Relaxed surfaces of Hf3Ru3GeAs2 (P-62m)

Miller indices refer to the conventional cell with roughly a = 6.6 Å, c = 3.9 Å. A slab's termination, or an adsorbate's site, needn't be the most stable one. Unless it was free, the lattice is the bulk crystal's, which may come from another functional.

A (11-21) slab (6 As, 3 Ge, 9 Hf and 9 Ru atoms), relaxed in RPBE with the first 9 atoms held:
27
Lattice="7.7182 0 0 -0.8758 7.6683 0 0 0 21.3601" pbc="T T F"
As 5.848 0.787 10.035
As 0.119 5.899 10.035
Hf 6.39 3.519 10.235
Hf 2.772 6.748 10.235
Ru 3.687 2.008 10.658
Ru 1.576 3.891 10.658
Hf 0.783 0.877 10.902
Ge 3.978 4.458 11.303
Ru 5.676 6.361 11.325
As 6.055 3.89 7.355
As 3.178 6.458 7.355
Hf 4.683 1.534 7.848
Hf 0.992 4.827 7.848
Hf 5.863 6.571 8.33
Ru 7.451 1.888 8.387
Ru 1.03 7.617 8.387
Ge 2.161 2.422 8.496
Ru 3.842 4.306 8.839
Hf 5.468 1.033 12.729
Hf 0.405 5.55 12.729
As 2.822 0.284 13.017
As -0.038 2.836 13.017
Ru 5.435 3.872 13.035
Ru 3.23 5.84 13.035
Hf 2.672 2.994 13.201
Ru 0.308 0.345 13.426
Ge 5.527 6.194 14

A (11-21) slab (6 As, 3 Ge, 9 Hf and 9 Ru atoms), relaxed in RPBE with the first 14 atoms held:
27
Lattice="7.7182 0 0 -0.8758 7.6683 0 0 0 21.3601" pbc="T T F"
Ge 5.527 6.194 6.11
Ru 0.308 0.345 6.684
Hf 2.672 2.994 6.909
As 2.822 0.284 7.093
As -0.038 2.836 7.093
Ru 5.435 3.872 7.075
Ru 3.23 5.84 7.075
Hf 5.468 1.033 7.381
Hf 0.405 5.55 7.381
Ge 3.978 4.458 8.807
Ru 5.676 6.361 8.785
Hf 0.783 0.877 9.208
Ru 3.687 2.008 9.452
Ru 1.576 3.891 9.452
Hf 6.428 3.563 9.764
Hf 2.81 6.791 9.764
As 5.889 0.828 9.966
As 0.154 5.944 9.966
Ru 3.845 4.309 11.256
Ge 2.175 2.438 11.634
Ru 7.466 1.908 11.657
Hf 5.896 6.608 11.704
Ru 1.049 7.635 11.657
Hf 4.729 1.556 12.183
Hf 1.01 4.875 12.183
As 6.088 3.931 12.663
As 3.214 6.495 12.663

A (11-21) slab with H added as an adsorbate (6 As, 3 Ge, 1 H, 9 Hf and 9 Ru atoms), relaxed in RPBE with the first 15 atoms held:
28
Lattice="7.7182 0 0 -0.8758 7.6683 0 0 0 21.3601" pbc="T T F"
As 6.055 3.89 6.105
As 3.178 6.458 6.105
Hf 4.683 1.534 6.598
Hf 0.992 4.827 6.598
Ru 7.451 1.888 7.137
Hf 5.863 6.571 7.08
Ru 1.03 7.617 7.137
Ge 2.161 2.422 7.246
Ru 3.842 4.306 7.589
As 5.848 0.787 8.785
As 0.119 5.899 8.785
Hf 6.39 3.519 8.985
Hf 2.772 6.748 8.985
Ru 3.687 2.008 9.408
Ru 1.576 3.891 9.408
Hf 0.865 0.952 9.587
Ge 3.974 4.48 9.934
Ru 5.67 6.357 10.049
Hf 5.54 1.064 11.461
Hf 0.461 5.585 11.455
As 2.9 0.316 11.682
As 0.019 2.87 11.717
Ru 5.471 3.9 11.692
Ru 3.351 5.866 11.782
Hf 2.744 3.013 11.916
Ru 0.386 0.385 12.126
Ge 5.637 6.222 12.709
H 2.175 4.995 12.779

A (11-21) slab with H added as an adsorbate (6 As, 3 Ge, 1 H, 9 Hf and 9 Ru atoms), relaxed in RPBE with the first 14 atoms held:
28
Lattice="7.7182 0 0 -0.8758 7.6683 0 0 0 21.3601" pbc="T T F"
Ge 5.527 6.194 6.11
Ru 0.308 0.345 6.684
Hf 2.672 2.994 6.909
As 2.822 0.284 7.093
As -0.038 2.836 7.093
Ru 5.435 3.872 7.075
Ru 3.23 5.84 7.075
Hf 5.468 1.033 7.381
Hf 0.405 5.55 7.381
Ge 3.978 4.458 8.807
Ru 5.676 6.361 8.785
Hf 0.783 0.877 9.208
Ru 3.687 2.008 9.452
Ru 1.576 3.891 9.452
Hf 6.431 3.572 9.759
Hf 2.833 6.79 9.751
As 5.905 0.837 9.963
As 0.173 5.962 9.959
Ru 3.871 4.342 11.241
Ru -0.221 1.969 11.645
Ru 2.007 0.07 11.674
Ge 2.197 2.51 11.657
Hf 5.919 6.638 11.723
Hf 4.739 1.555 12.179
Hf 1.015 4.919 12.194
As 6.089 3.935 12.667
As 3.26 6.495 12.675
H 0.107 6.751 12.829

A (11-21) slab with H added as an adsorbate (6 As, 3 Ge, 1 H, 9 Hf and 9 Ru atoms), relaxed in RPBE with the first 15 atoms held:
28
Lattice="7.7182 0 0 -0.8758 7.6683 0 0 0 21.3601" pbc="T T F"
As 6.055 3.89 6.105
As 3.178 6.458 6.105
Hf 4.683 1.534 6.598
Hf 0.992 4.827 6.598
Ru 7.451 1.888 7.137
Hf 5.863 6.571 7.08
Ru 1.03 7.617 7.137
Ge 2.161 2.422 7.246
Ru 3.842 4.306 7.589
As 5.848 0.787 8.785
As 0.119 5.899 8.785
Hf 6.39 3.519 8.985
Hf 2.772 6.748 8.985
Ru 3.687 2.008 9.408
Ru 1.576 3.891 9.408
Hf 0.862 0.967 9.563
Ge 3.983 4.464 9.925
Ru 5.686 6.373 9.992
Hf 5.51 1.038 11.477
Hf 0.406 5.592 11.477
As 2.851 0.308 11.609
As -0.018 2.867 11.609
Ru 5.407 3.877 11.71
Ru 3.239 5.812 11.711
Hf 2.704 3.031 11.954
Ru 0.335 0.374 12.236
Ge 5.551 6.22 12.686
H 0.923 1.036 13.629

A (11-21) slab with OH added as an adsorbate (6 As, 3 Ge, 1 H, 9 Hf, 1 O and 9 Ru atoms), relaxed in RPBE with the first 15 atoms held:
29
Lattice="7.7182 0 0 -0.8758 7.6683 0 0 0 21.3601" pbc="T T F"
As 6.055 3.89 6.105
As 3.178 6.458 6.105
Hf 4.683 1.534 6.598
Hf 0.992 4.827 6.598
Ru 7.451 1.888 7.137
Hf 5.863 6.571 7.08
Ru 1.03 7.617 7.137
Ge 2.161 2.422 7.246
Ru 3.842 4.306 7.589
As 5.848 0.787 8.785
As 0.119 5.899 8.785
Hf 6.39 3.519 8.985
Hf 2.772 6.748 8.985
Ru 3.687 2.008 9.408
Ru 1.576 3.891 9.408
Hf 0.862 0.966 9.576
Ge 3.949 4.426 9.971
Ru 5.689 6.376 9.992
Hf 5.529 1.089 11.445
Hf 0.455 5.618 11.444
As 2.858 0.419 11.584
As 0.091 2.888 11.585
Ru 5.485 3.907 11.694
Ru 3.259 5.894 11.694
Ru 0.313 0.351 12.144
Hf 2.808 3.148 12.4
Ge 5.554 6.225 12.671
O 2.741 3.074 14.309
H 2.726 3.099 15.269

A (11-21) slab with OH added as an adsorbate (6 As, 3 Ge, 1 H, 9 Hf, 1 O and 9 Ru atoms), relaxed in RPBE with the first 14 atoms held:
29
Lattice="7.7182 0 0 -0.8758 7.6683 0 0 0 21.3601" pbc="T T F"
Ge 5.527 6.194 6.11
Ru 0.308 0.345 6.684
Hf 2.672 2.994 6.909
As 2.822 0.284 7.093
As -0.038 2.836 7.093
Ru 5.435 3.872 7.075
Ru 3.23 5.84 7.075
Hf 5.468 1.033 7.381
Hf 0.405 5.55 7.381
Ge 3.978 4.458 8.807
Ru 5.676 6.361 8.785
Hf 0.783 0.877 9.208
Ru 3.687 2.008 9.452
Ru 1.576 3.891 9.452
Hf 6.421 3.55 9.764
Hf 2.817 6.803 9.765
As 5.852 0.857 10.042
As 0.159 5.941 9.958
Ru 3.855 4.28 11.249
Ge 2.245 2.371 11.63
Ru -0.214 1.887 11.67
Hf 5.912 6.598 11.685
Ru 1.045 7.583 11.659
Hf 1.047 4.797 12.132
Hf 4.775 1.546 12.576
As 6.134 3.973 12.597
As 3.224 6.421 12.625
O 4.583 1.609 14.505
H 4.884 2.106 15.274

A (11-21) slab with OH added as an adsorbate (6 As, 3 Ge, 1 H, 9 Hf, 1 O and 9 Ru atoms), relaxed in RPBE with the first 15 atoms held:
29
Lattice="7.7182 0 0 -0.8758 7.6683 0 0 0 21.3601" pbc="T T F"
As 6.055 3.89 6.105
As 3.178 6.458 6.105
Hf 4.683 1.534 6.598
Hf 0.992 4.827 6.598
Ru 7.451 1.888 7.137
Hf 5.863 6.571 7.08
Ru 1.03 7.617 7.137
Ge 2.161 2.422 7.246
Ru 3.842 4.306 7.589
As 5.848 0.787 8.785
As 0.119 5.899 8.785
Hf 6.39 3.519 8.985
Hf 2.772 6.748 8.985
Ru 3.687 2.008 9.408
Ru 1.576 3.891 9.408
Hf 0.873 0.938 9.568
Ge 3.96 4.484 9.954
Ru 5.679 6.354 10.057
Hf 5.555 1.03 11.458
As 0.004 2.848 11.508
Hf 0.512 5.639 11.485
As 2.909 0.41 11.651
Ru 5.474 3.944 11.71
Ru 3.443 6.019 11.756
Hf 2.766 3.094 11.986
Ru 0.419 0.389 12.151
Ge 5.717 6.223 12.766
O 1.938 4.859 13.076
H 1.946 5.121 14.011

A (10-11) slab with H added as an adsorbate (6 As, 3 Ge, 1 H, 9 Hf and 9 Ru atoms), relaxed in RPBE with the first 17 atoms held:
28
Lattice="6.6498 0 0 3.3249 6.9653 0 0 0 24.4623" pbc="T T F"
Ru 4.96 1.464 6.785
Hf 5.218 4.283 6.922
As 6.732 6.463 6.94
Ru 0.924 0.082 7.493
Ge 6.93 2.41 7.724
Hf 2.905 2.138 7.989
As 3.144 4.906 8.308
Ru 7.386 4.602 8.774
Hf 5.25 0.199 9.234
Ru 5.017 3.306 9.489
Hf 5.25 6.412 9.745
Ru 7.466 2.136 10.285
As 3.325 1.719 10.569
Hf 2.8 4.408 11.109
Ge 6.65 4.408 11.109
As 6.65 0.131 11.649
Ru 7.466 6.679 11.933
Hf 5.3 2.401 12.481
Ru 4.994 5.48 12.773
Hf 1.995 1.489 12.969
Ru 7.401 4.224 13.453
As 3.151 3.797 13.851
Hf 9.542 6.519 14.304
Ge 6.688 6.439 14.498
Ru 4.344 1.687 14.679
As 6.885 2.166 15.055
Hf 5.237 4.313 15.294
H 3.899 5.744 15.951

A (10-11) slab with H added as an adsorbate (6 As, 3 Ge, 1 H, 9 Hf and 9 Ru atoms), relaxed in RPBE with the first 17 atoms held:
28
Lattice="6.6498 0 0 3.3249 6.9653 0 0 0 24.4623" pbc="T T F"
Hf 5.411 4.155 6.704
As 6.902 2.018 6.867
Ru 4.313 1.621 7.296
Ge 6.461 6.478 7.291
Hf 9.29 6.531 7.847
As 3.169 3.841 7.988
Ru 7.397 4.238 8.485
Hf 1.975 1.524 8.996
Ru 5.017 5.51 9.234
Hf 5.25 2.403 9.489
Ru 7.466 6.679 10.029
As 6.65 0.131 10.313
Hf 2.8 4.408 10.853
Ge 6.65 4.408 10.853
As 3.325 1.719 11.393
Ru 7.466 2.136 11.677
Hf 5.25 6.412 12.217
Ru 5.02 3.374 12.511
Hf 5.321 0.421 12.769
Ru 7.404 4.685 13.146
As 3.128 5.028 13.63
Hf 2.893 2.242 13.962
Ru 0.892 0.236 14.442
Ge 6.973 2.603 14.367
As 6.749 6.575 14.926
Hf 5.174 4.448 15.064
Ru 5.002 1.616 15.211
H 3.883 2.84 15.909

A (10-11) slab with H added as an adsorbate (6 As, 3 Ge, 1 H, 9 Hf and 9 Ru atoms), relaxed in RPBE with the first 17 atoms held:
28
Lattice="6.6498 0 0 3.3249 6.9653 0 0 0 24.4623" pbc="T T F"
Ru 4.96 1.464 6.785
Hf 5.218 4.283 6.922
As 6.732 6.463 6.94
Ru 0.924 0.082 7.493
Ge 6.93 2.41 7.724
Hf 2.905 2.138 7.989
As 3.144 4.906 8.308
Ru 7.386 4.602 8.774
Hf 5.25 0.199 9.234
Ru 5.017 3.306 9.489
Hf 5.25 6.412 9.745
Ru 7.466 2.136 10.285
As 3.325 1.719 10.569
Hf 2.8 4.408 11.109
Ge 6.65 4.408 11.109
As 6.65 0.131 11.649
Ru 7.466 6.679 11.933
Hf 5.283 2.41 12.458
Ru 4.964 5.423 12.702
Hf 1.995 1.47 12.973
Ru 7.439 4.196 13.438
As 3.206 3.793 13.967
Hf 9.275 6.458 14.101
Ru 4.259 1.501 14.6
Ge 6.451 6.296 14.588
As 6.858 2.038 14.996
Hf 5.297 4.059 15.547
H 5.056 4.488 17.358

A (10-11) slab (6 As, 3 Ge, 9 Hf and 9 Ru atoms), relaxed in RPBE with the first 17 atoms held:
27
Lattice="6.6498 0 0 3.3249 6.9653 0 0 0 24.4623" pbc="T T F"
Ru 4.96 1.464 6.785
Hf 5.218 4.283 6.922
As 6.732 6.463 6.94
Ru 0.924 0.082 7.493
Ge 6.93 2.41 7.724
Hf 2.905 2.138 7.989
As 3.144 4.906 8.308
Ru 7.386 4.602 8.774
Hf 5.25 0.199 9.234
Ru 5.017 3.306 9.489
Hf 5.25 6.412 9.745
Ru 7.466 2.136 10.285
As 3.325 1.719 10.569
Hf 2.8 4.408 11.109
Ge 6.65 4.408 11.109
As 6.65 0.131 11.649
Ru 7.466 6.679 11.933
Hf 5.276 2.411 12.448
Ru 4.975 5.446 12.757
Hf 1.979 1.503 12.963
Ru 7.394 4.22 13.48
As 3.155 3.804 13.996
Hf 9.276 6.491 14.107
Ru 4.307 1.584 14.63
Ge 6.433 6.456 14.686
As 6.889 1.988 15.084
Hf 5.405 4.126 15.261

A (10-11) slab with CO added as an adsorbate (6 As, 1 C, 3 Ge, 9 Hf, 1 O and 9 Ru atoms), relaxed in RPBE with the first 17 atoms held:
29
Lattice="6.6498 0 0 3.3249 6.9653 0 0 0 24.4623" pbc="T T F"
Hf 5.411 4.155 6.704
As 6.902 2.018 6.867
Ru 4.313 1.621 7.296
Ge 6.461 6.478 7.291
Hf 9.29 6.531 7.847
As 3.169 3.841 7.988
Ru 7.397 4.238 8.485
Hf 1.975 1.524 8.996
Ru 5.017 5.51 9.234
Hf 5.25 2.403 9.489
Ru 7.466 6.679 10.029
As 6.65 0.131 10.313
Hf 2.8 4.408 10.853
Ge 6.65 4.408 10.853
As 3.325 1.719 11.393
Ru 7.466 2.136 11.677
Hf 5.25 6.412 12.217
Ru 5.001 3.357 12.481
Hf 5.326 0.363 12.734
Ru 7.415 4.652 13.166
As 3.175 4.993 13.632
Hf 2.826 2.273 13.974
Ge 6.773 2.532 14.222
Ru 0.913 0.219 14.446
As 6.83 6.612 14.848
Hf 5.185 4.598 15.229
Ru 4.85 1.736 15.468
C 4.569 2.91 16.858
O 4.563 4.045 17.36

A (10-11) slab with CO added as an adsorbate (6 As, 1 C, 3 Ge, 9 Hf, 1 O and 9 Ru atoms), relaxed in RPBE with the first 17 atoms held:
29
Lattice="6.6498 0 0 3.3249 6.9653 0 0 0 24.4623" pbc="T T F"
Hf 5.411 4.155 6.704
As 6.902 2.018 6.867
Ru 4.313 1.621 7.296
Ge 6.461 6.478 7.291
Hf 9.29 6.531 7.847
As 3.169 3.841 7.988
Ru 7.397 4.238 8.485
Hf 1.975 1.524 8.996
Ru 5.017 5.51 9.234
Hf 5.25 2.403 9.489
Ru 7.466 6.679 10.029
As 6.65 0.131 10.313
Hf 2.8 4.408 10.853
Ge 6.65 4.408 10.853
As 3.325 1.719 11.393
Ru 7.466 2.136 11.677
Hf 5.25 6.412 12.217
Ru 5.004 3.348 12.478
Hf 5.318 0.339 12.739
Ru 7.396 4.621 13.185
As 3.151 4.973 13.628
Hf 2.874 2.237 14.003
Ge 6.831 2.431 14.198
Ru 0.922 0.138 14.482
As 6.809 6.602 14.858
Hf 5.227 4.434 15.088
Ru 4.868 1.79 15.523
C 4.42 2.466 17.228
O 4.143 2.863 18.299

A (10-11) slab (6 As, 3 Ge, 9 Hf and 9 Ru atoms), relaxed in RPBE with the first 17 atoms held:
27
Lattice="6.6498 0 0 3.3249 6.9653 0 0 0 24.4623" pbc="T T F"
Hf 5.411 4.155 6.704
As 6.902 2.018 6.867
Ru 4.313 1.621 7.296
Ge 6.461 6.478 7.291
Hf 9.29 6.531 7.847
As 3.169 3.841 7.988
Ru 7.397 4.238 8.485
Hf 1.975 1.524 8.996
Ru 5.017 5.51 9.234
Hf 5.25 2.403 9.489
Ru 7.466 6.679 10.029
As 6.65 0.131 10.313
Hf 2.8 4.408 10.853
Ge 6.65 4.408 10.853
As 3.325 1.719 11.393
Ru 7.466 2.136 11.677
Hf 5.25 6.412 12.217
Ru 5.018 3.376 12.509
Hf 5.314 0.407 12.767
Ru 7.397 4.69 13.166
As 3.134 5.015 13.642
Hf 2.895 2.229 13.955
Ge 6.952 2.555 14.322
Ru 0.934 0.201 14.45
As 6.749 6.557 15.006
Hf 5.191 4.406 15.057
Ru 4.958 1.583 15.178

A (11-21) slab (8 As, 4 Ge, 12 Hf and 12 Ru atoms), relaxed in RPBE with the first 18 atoms held:
36
Lattice="7.7182 0 0 -0.8758 7.6683 0 0 0 23.8952" pbc="T T F"
As 5.848 0.787 10.035
As 0.119 5.899 10.035
Hf 6.39 3.519 10.235
Hf 2.772 6.748 10.235
Ru 3.687 2.008 10.658
Ru 1.576 3.891 10.658
Hf 0.783 0.877 10.902
Ge 3.978 4.458 11.303
Ru 5.676 6.361 11.325
As 2.983 0.46 12.57
As 0.119 3.016 12.57
Hf 5.636 1.309 12.77
Hf 0.661 5.748 12.77
Ru 5.676 4.236 13.193
Ru 3.565 6.12 13.193
Hf 2.772 3.106 13.437
Ge 5.967 6.687 13.838
Ru 0.822 0.921 13.86
As 6.038 3.857 7.354
As 3.147 6.437 7.354
Hf 4.664 1.489 7.855
Hf 0.95 4.803 7.855
Hf 5.835 6.539 8.329
Ru 7.45 1.865 8.407
Ru 1.008 7.614 8.407
Ge 2.16 2.42 8.474
Ru 3.84 4.304 8.835
Hf 3.291 0.169 15.265
Hf -0.205 3.289 15.265
As 4.86 2.564 15.464
As 1.996 5.12 15.464
Ru 6.123 0.438 15.563
Ru -0.259 6.133 15.563
Hf 4.689 5.255 15.741
Ru 2.35 2.634 15.955
Ge 0.702 0.787 16.541

A (11-21) slab (8 As, 4 Ge, 12 Hf and 12 Ru atoms), relaxed in RPBE with the first 18 atoms held:
36
Lattice="7.7182 0 0 -0.8758 7.6683 0 0 0 23.8952" pbc="T T F"
Ge 0.702 0.787 6.105
Ru 2.35 2.634 6.69
Hf 4.689 5.255 6.904
Ru 6.123 0.438 7.083
Ru -0.259 6.133 7.083
As 4.86 2.564 7.181
As 1.996 5.12 7.181
Hf 3.291 0.169 7.38
Hf -0.205 3.289 7.38
Ru 0.822 0.921 8.785
Ge 5.967 6.687 8.807
Hf 2.772 3.106 9.208
Ru 5.676 4.236 9.452
Ru 3.565 6.12 9.452
Hf 5.636 1.309 9.875
Hf 0.661 5.748 9.875
As 2.983 0.46 10.075
As 0.119 3.016 10.075
Ge 3.912 4.384 11.324
Ru 5.622 6.301 11.348
Hf 0.905 1.015 11.856
Ru 3.637 1.974 12.186
Ru 1.549 3.838 12.186
Hf 6.36 3.606 12.444
Hf 2.861 6.728 12.444
As 5.92 0.822 12.488
As 0.144 5.975 12.488
Ru 3.879 4.347 13.835
Ru 7.489 1.904 14.225
Ru 1.042 7.657 14.225
Hf 5.885 6.595 14.282
Ge 2.203 2.469 14.406
Hf 4.755 1.496 14.755
Hf 0.947 4.894 14.755
As 6.077 3.915 15.29
As 3.2 6.482 15.29

A (11-21) slab with O added as an adsorbate (8 As, 4 Ge, 12 Hf, 1 O and 12 Ru atoms), relaxed in RPBE with the first 18 atoms held:
37
Lattice="7.7182 0 0 -0.8758 7.6683 0 0 0 23.8952" pbc="T T F"
As 6.038 3.857 6.104
As 3.147 6.437 6.104
Hf 4.664 1.489 6.605
Hf 0.95 4.803 6.605
Hf 5.835 6.539 7.079
Ru 7.45 1.865 7.157
Ge 2.16 2.42 7.224
Ru 1.008 7.614 7.157
Ru 3.84 4.304 7.585
As 5.848 0.787 8.785
As 0.119 5.899 8.785
Hf 6.39 3.519 8.985
Hf 2.772 6.748 8.985
Ru 3.687 2.008 9.408
Ru 1.576 3.891 9.408
Hf 0.783 0.877 9.652
Ge 3.978 4.458 10.053
Ru 5.676 6.361 10.075
As 0.146 3.039 11.297
As 3.01 0.469 11.354
Hf 5.623 1.476 11.609
Hf 0.72 5.738 11.588
Ru 5.678 4.257 12.03
Ru 3.544 6.081 12.033
Hf 2.811 3.124 12.232
Ge 6.002 6.832 12.391
Ru 0.87 1.012 12.648
Hf -0.159 3.28 14.01
Hf 3.439 0.187 14.148
As 1.99 5.095 14.08
As 4.899 2.714 14.229
Ru -0.262 6.201 14.196
Ru 6.296 0.617 14.263
Hf 4.751 5.475 14.556
Ru 2.404 2.659 14.77
Ge 0.852 0.792 15.296
O 3.967 7.129 15.461

A (11-21) slab with O added as an adsorbate (8 As, 4 Ge, 12 Hf, 1 O and 12 Ru atoms), relaxed in RPBE with the first 18 atoms held:
37
Lattice="7.7182 0 0 -0.8758 7.6683 0 0 0 23.8952" pbc="T T F"
Ge 0.702 0.787 6.105
Ru 2.35 2.634 6.69
Hf 4.689 5.255 6.904
Ru 6.123 0.438 7.083
Ru -0.259 6.133 7.083
As 4.86 2.564 7.181
As 1.996 5.12 7.181
Hf 3.291 0.169 7.38
Hf -0.205 3.289 7.38
Ru 0.822 0.921 8.785
Ge 5.967 6.687 8.807
Hf 2.772 3.106 9.208
Ru 5.676 4.236 9.452
Ru 3.565 6.12 9.452
Hf 5.636 1.309 9.875
Hf 0.661 5.748 9.875
As 2.983 0.46 10.075
As 0.119 3.016 10.075
Ge 3.948 4.375 11.312
Ru 5.644 6.319 11.352
Hf 0.93 1.037 11.86
Ru 1.571 3.873 12.104
Ru 3.621 1.953 12.205
Hf 2.882 6.727 12.422
As 5.951 0.83 12.503
Hf 6.385 3.63 12.451
As 0.167 5.988 12.51
Ru 3.901 4.393 13.79
Ru 2.057 0.172 14.219
Ru -0.212 1.998 14.216
Ge 2.193 2.626 14.377
Hf 5.986 6.681 14.409
Hf 4.693 1.521 14.724
Hf 0.882 5.026 14.87
As 6.027 3.859 15.301
As 3.29 6.488 15.267
O -0.059 6.688 15.607

A (11-21) slab (8 As, 4 Ge, 12 Hf and 12 Ru atoms), relaxed in RPBE with the first 18 atoms held:
36
Lattice="7.7182 0 0 -0.8758 7.6683 0 0 0 23.8952" pbc="T T F"
As 6.038 3.857 6.104
As 3.147 6.437 6.104
Hf 4.664 1.489 6.605
Hf 0.95 4.803 6.605
Hf 5.835 6.539 7.079
Ru 7.45 1.865 7.157
Ge 2.16 2.42 7.224
Ru 1.008 7.614 7.157
Ru 3.84 4.304 7.585
As 5.848 0.787 8.785
As 0.119 5.899 8.785
Hf 6.39 3.519 8.985
Hf 2.772 6.748 8.985
Ru 3.687 2.008 9.408
Ru 1.576 3.891 9.408
Hf 0.783 0.877 9.652
Ge 3.978 4.458 10.053
Ru 5.676 6.361 10.075
As 3.015 0.515 11.322
As 0.168 3.055 11.322
Hf 5.608 1.494 11.614
Hf 0.85 5.743 11.616
Ru 5.687 4.271 12.06
Ru 3.602 6.141 12.058
Hf 2.848 3.192 12.29
Ge 6.141 6.88 12.32
Ru 0.95 1.065 12.677
Hf 3.351 0.24 14.031
Hf -0.148 3.358 14.029
Ru 6.163 0.448 14.198
Ru -0.255 6.176 14.202
As 4.92 2.626 14.328
As 2.047 5.188 14.328
Hf 4.802 5.383 14.432
Ru 2.392 2.68 14.809
Ge 0.726 0.818 15.27
